Relaxed structures: Fm-3m Na2S(111) on Pnma Sb2S3(100)

5 cells of Na2S(111) on 2 of Sb2S3(100), with [1-21] along [010]; the film is strained by −2.0% and −3.2% in the plane and +1.7% along its normal. The learned potential PET-MAD placed the film on the substrate, for up to three pairs of terminations. DFT then relaxed up to 6 Å on each side of the interface, with the rest of the substrate held and the rest of the film rigid, and the same atoms of each slab alone.

The interface (50 Na, 73 S and 32 Sb atoms), relaxed in r2SCAN+rVV10:
155
Lattice="-7.6777 0 0 -3.8389 -11.2201 0 0 0 56" pbc="T T F"
S -10.566 -9.139 7.457
S -6.727 -9.139 7.457
Sb -8.645 -10.792 8.146
Sb -4.806 -10.792 8.146
S -8.645 -6.275 8.197
S -4.806 -6.275 8.197
S -6.722 -1.448 9.273
S -2.883 -1.448 9.273
Sb -6.726 -7.391 9.385
Sb -2.887 -7.391 9.385
Sb -8.642 -3.622 10.134
Sb -4.803 -3.622 10.134
S -8.642 -9.914 10.417
S -4.803 -9.914 10.417
S -6.724 -4.971 11.168
S -2.885 -4.971 11.168
Sb -6.729 -0.419 11.509
Sb -2.89 -0.419 11.509
S -4.805 -2.197 12.185
S -0.966 -2.197 12.185
S -6.718 -7.751 13.187
S -2.879 -7.751 13.187
Sb -8.637 -5.997 13.839
Sb -4.799 -5.997 13.839
S -8.637 -10.539 14.111
S -4.799 -10.539 14.111
S -6.718 -4.241 14.96
S -2.879 -4.241 14.96
Sb -10.557 -9.272 15.204
Sb -6.718 -9.272 15.204
Sb -4.799 -1.948 15.86
Sb -0.96 -1.948 15.86
S -8.637 -6.979 16.105
S -4.799 -6.979 16.105
S -6.718 -0.681 16.954
S -2.879 -0.681 16.954
Sb -6.718 -5.224 17.225
Sb -2.879 -5.224 17.225
S -8.637 -3.47 17.878
S -4.799 -3.47 17.878
S -10.557 -9.08 18.909
S -6.718 -9.08 18.909
Sb -8.637 -10.834 19.561
Sb -4.799 -10.834 19.561
S -8.637 -6.291 19.833
S -4.799 -6.291 19.833
S -6.718 -1.369 20.681
S -2.879 -1.369 20.681
Sb -6.718 -7.558 20.926
Sb -2.879 -7.558 20.926
Sb -8.637 -3.662 21.582
Sb -4.799 -3.662 21.582
S -8.637 -9.851 21.827
S -4.799 -9.851 21.827
S -6.718 -4.929 22.675
S -2.879 -4.929 22.675
Sb -6.718 -0.387 22.947
Sb -2.879 -0.387 22.947
S -4.799 -2.14 23.599
S -0.96 -2.14 23.599
S -2.795 -7.681 24.587
S -6.702 -7.665 24.719
Sb -8.634 -6.022 25.277
Sb -4.91 -5.731 25.443
S -8.569 -10.543 25.542
S -4.768 -10.489 25.504
S -2.868 -4.201 26.482
Sb -6.677 -9.332 26.633
Sb -10.517 -9.164 26.571
S -6.614 -4.209 26.622
Sb -4.805 -1.856 27.346
Sb -0.898 -1.828 27.368
S -8.613 -6.974 27.608
S -4.686 -7.02 27.57
S -2.816 -0.584 28.447
Sb -2.772 -5.511 28.526
S -6.721 -0.563 28.469
Sb -6.511 -4.818 29.265
S -8.597 -3.434 29.366
S -4.728 -3.152 29.486
Na -3.374 -9.219 31.325
Na -7.3 -7.172 31.292
Na -7.262 -2.064 31.331
Na -3.35 -0.238 31.333
Na -3.258 -4.48 31.519
S -6.046 -4.714 32.07
S -9.797 -6.876 32.271
S -5.923 -9.176 32.378
S -5.908 -0.09 32.501
S -2.082 -2.34 32.623
Na -4.678 -6.93 33.253
Na -8.493 -4.628 33.33
Na -8.484 -9.13 33.392
Na -4.681 -2.327 33.377
Na -0.813 -0.115 33.469
Na -5.923 -9.12 35.219
Na -9.766 -6.876 35.176
Na -5.929 -4.637 35.243
Na -2.082 -2.377 35.307
Na -5.919 -0.125 35.269
S -8.485 -9.098 36.23
S -4.649 -6.859 36.158
S -8.476 -4.649 36.202
S -4.672 -2.406 36.225
S -0.808 -0.124 36.279
Na -3.378 -9.115 37.196
Na -7.217 -6.871 37.196
Na -3.378 -4.627 37.196
Na -7.217 -2.383 37.196
Na -3.378 -0.139 37.196
Na -8.482 -9.116 39.051
Na -4.643 -6.872 39.051
Na -8.482 -4.628 39.051
Na -4.643 -2.384 39.051
Na -0.804 -0.14 39.051
S -3.371 -9.115 40.026
S -7.21 -6.871 40.026
S -3.371 -4.627 40.026
S -7.21 -2.383 40.026
S -3.371 -0.139 40.026
Na -5.937 -9.115 40.999
Na -9.776 -6.871 40.999
Na -5.937 -4.627 40.999
Na -2.098 -2.383 40.999
Na -5.937 -0.139 40.999
Na -3.363 -9.116 42.855
Na -7.202 -6.872 42.855
Na -3.363 -4.628 42.855
Na -7.202 -2.384 42.855
Na -3.363 -0.14 42.855
S -5.93 -9.115 43.83
S -9.769 -6.871 43.83
S -5.93 -4.627 43.83
S -2.091 -2.383 43.83
S -5.93 -0.139 43.83
Na -8.499 -9.116 44.799
Na -4.66 -6.872 44.799
Na -8.499 -4.628 44.799
Na -4.66 -2.384 44.799
Na -0.821 -0.14 44.799
Na -5.915 -9.114 46.629
Na -9.754 -6.87 46.629
Na -5.915 -4.626 46.629
Na -2.076 -2.382 46.629
Na -5.915 -0.138 46.629
S -8.479 -9.114 47.641
S -4.641 -6.87 47.641
S -8.479 -4.626 47.641
S -4.641 -2.382 47.641
S -0.802 -0.138 47.641
Na -3.372 -9.115 48.549
Na -7.21 -6.871 48.549
Na -3.372 -4.627 48.549
Na -7.21 -2.383 48.549
Na -3.372 -0.139 48.549

The strained slab of Fm-3m Na2S(111) alone (50 Na and 25 S atoms), relaxed in r2SCAN+rVV10:
75
Lattice="-7.6777 0 0 -3.8389 -11.2201 0 0 0 30.24" pbc="T T F"
Na -3.308 -9.123 6.607
Na -7.148 -6.877 6.608
Na -3.307 -4.633 6.601
Na -7.146 -2.39 6.601
Na -3.308 -0.144 6.605
S -5.874 -9.12 7.516
S -9.712 -6.877 7.518
S -5.873 -4.631 7.514
S -2.035 -2.389 7.515
S -5.873 -0.145 7.517
Na -8.439 -9.123 8.522
Na -4.598 -6.876 8.524
Na -8.439 -4.631 8.523
Na -4.6 -2.387 8.524
Na -0.761 -0.147 8.523
Na -5.868 -4.633 10.346
Na -2.03 -2.389 10.348
Na -5.87 -9.12 10.351
Na -9.707 -6.878 10.351
Na -5.869 -0.144 10.353
S -8.434 -9.121 11.327
S -4.594 -6.877 11.325
S -8.431 -4.632 11.325
S -4.594 -2.389 11.328
S -0.757 -0.144 11.324
Na -3.323 -9.12 12.286
Na -7.162 -6.877 12.286
Na -3.323 -4.633 12.286
Na -7.162 -2.389 12.286
Na -3.323 -0.144 12.286
Na -8.427 -9.122 14.141
Na -4.588 -6.878 14.141
Na -8.427 -4.634 14.141
Na -4.588 -2.39 14.141
Na -0.749 -0.146 14.141
S -3.316 -9.121 15.116
S -7.155 -6.877 15.116
S -3.316 -4.633 15.116
S -7.155 -2.389 15.116
S -3.316 -0.145 15.116
Na -5.882 -9.12 16.089
Na -9.721 -6.877 16.089
Na -5.882 -4.633 16.089
Na -2.043 -2.389 16.089
Na -5.882 -0.144 16.089
Na -3.309 -9.122 17.944
Na -7.147 -6.878 17.944
Na -3.309 -4.634 17.944
Na -7.147 -2.39 17.944
Na -3.309 -0.146 17.944
S -5.875 -9.121 18.919
S -9.714 -6.877 18.919
S -5.875 -4.633 18.919
S -2.036 -2.389 18.919
S -5.875 -0.145 18.919
Na -8.444 -9.122 19.889
Na -4.605 -6.878 19.889
Na -8.444 -4.634 19.889
Na -4.605 -2.39 19.889
Na -0.766 -0.146 19.889
Na -5.86 -9.12 21.719
Na -9.699 -6.876 21.719
Na -5.86 -4.631 21.719
Na -2.021 -2.388 21.719
Na -5.86 -0.143 21.719
S -8.425 -9.12 22.731
S -4.586 -6.876 22.731
S -8.425 -4.631 22.731
S -4.586 -2.387 22.731
S -0.747 -0.143 22.731
Na -3.317 -9.121 23.639
Na -7.156 -6.877 23.639
Na -3.317 -4.633 23.639
Na -7.156 -2.389 23.639
Na -3.317 -0.145 23.639
